Relaxed surfaces of ZnMgO2 (Pna21)

Miller indices refer to the conventional cell with roughly a = 5.6 Å, b = 6.5 Å, c = 5.2 Å. A slab's termination, or an adsorbate's site, needn't be the most stable one. Unless it was free, the lattice is the bulk crystal's, which may come from another functional.

A (320) slab (28 Mg, 56 O and 28 Zn atoms), relaxed in r2SCAN with the first 64 atoms held:
112
Lattice="5.154 0 0 0 22.516 0 0 0 25.7438" pbc="T T F"
Zn 2.581 3.319 10.434
O 4.568 3.327 10.429
Mg 0.003 5.201 10.444
O 1.98 5.201 10.423
Mg 2.58 8.937 10.415
O 4.557 8.956 10.426
Mg 0.003 10.829 10.445
O 1.98 10.81 10.434
Mg 2.58 14.565 10.416
O 4.557 14.564 10.437
Zn 0.004 16.447 10.426
O 1.991 16.438 10.431
Zn 2.581 20.204 10.435
O 4.568 20.196 10.44
Zn 0.004 22.077 10.425
O 1.991 22.086 10.42
Mg 2.58 0.497 12.043
O 1.991 8.018 12.048
Mg 2.58 17.385 12.043
O 4.557 0.497 12.065
Zn 0.004 2.379 12.054
O 1.991 2.371 12.059
Zn 2.581 6.137 12.062
O 4.568 6.128 12.067
Zn 0.004 8.01 12.053
Zn 2.581 11.767 12.062
O 4.568 11.776 12.057
Mg 0.003 13.649 12.072
O 1.98 13.65 12.051
O 4.557 17.404 12.053
Mg 0.003 19.278 12.073
O 1.98 19.259 12.062
Mg 2.58 3.317 13.671
O 4.557 3.336 13.681
Mg 0.003 5.21 13.7
O 1.98 5.191 13.69
Mg 2.58 8.946 13.671
O 4.557 8.945 13.693
Zn 0.004 10.828 13.682
O 1.991 10.819 13.687
Zn 2.581 14.585 13.69
O 4.568 14.577 13.695
Zn 0.004 16.458 13.681
O 1.991 16.467 13.676
Zn 2.581 20.216 13.689
O 4.568 20.224 13.684
Mg 0.003 22.098 13.7
O 1.98 22.098 13.678
Zn 2.581 0.518 15.318
O 4.568 0.509 15.323
Zn 0.004 2.39 15.309
O 1.991 2.399 15.304
Zn 2.581 6.148 15.317
O 4.568 6.157 15.312
Mg 0.003 8.03 15.328
O 1.98 8.031 15.306
Mg 2.58 11.766 15.299
O 4.557 11.785 15.309
O 1.98 13.639 15.318
Mg 0.003 13.658 15.328
Mg 2.58 17.394 15.299
O 4.557 17.394 15.321
Zn 0.004 19.276 15.309
O 1.991 19.267 15.315
O 4.538 20.189 7.217
O 1.968 22.07 7.221
Mg 2.666 20.328 7.275
Zn 0.136 21.875 7.445
Mg 2.573 0.578 8.742
O 1.973 19.25 8.747
O 4.549 0.556 8.785
O 1.984 2.407 8.847
O 4.545 6.086 8.832
O 1.964 13.648 8.828
Mg 0 19.201 8.764
Mg 2.661 6.213 8.909
O 1.974 7.969 8.86
O 4.541 11.751 8.852
O 4.565 17.379 8.859
Mg 0.106 2.336 8.954
Zn 0.131 7.798 9.047
Zn 2.697 11.938 9.026
Zn 0.121 13.463 9.004
Zn 2.729 17.516 9.052
Zn 0.147 10.692 16.684
Zn 2.731 14.717 16.706
Mg 2.573 3.352 16.932
O 1.98 5.204 16.943
O 1.986 10.834 16.87
O 4.56 14.587 16.883
O 4.538 20.25 16.93
Mg 2.572 20.256 16.95
O 1.957 22.104 16.948
O 4.547 3.338 16.95
Zn 5.148 5.22 16.972
Zn 2.551 9.008 17.042
O 4.558 8.959 16.992
Mg 5.153 16.396 17.015
O 1.966 16.462 16.957
Mg 5.144 22.115 17
Zn 2.689 0.751 18.325
Zn 0.104 19.104 18.318
Mg 2.667 6.244 18.41
Zn 2.702 17.613 18.365
O 4.529 0.577 18.537
Mg 0.069 2.331 18.467
O 1.953 2.46 18.541
Mg 0.089 7.904 18.471
O 1.945 19.307 18.518
O 4.549 6.143 18.571
O 1.969 7.987 18.576
O 4.534 17.4 18.553
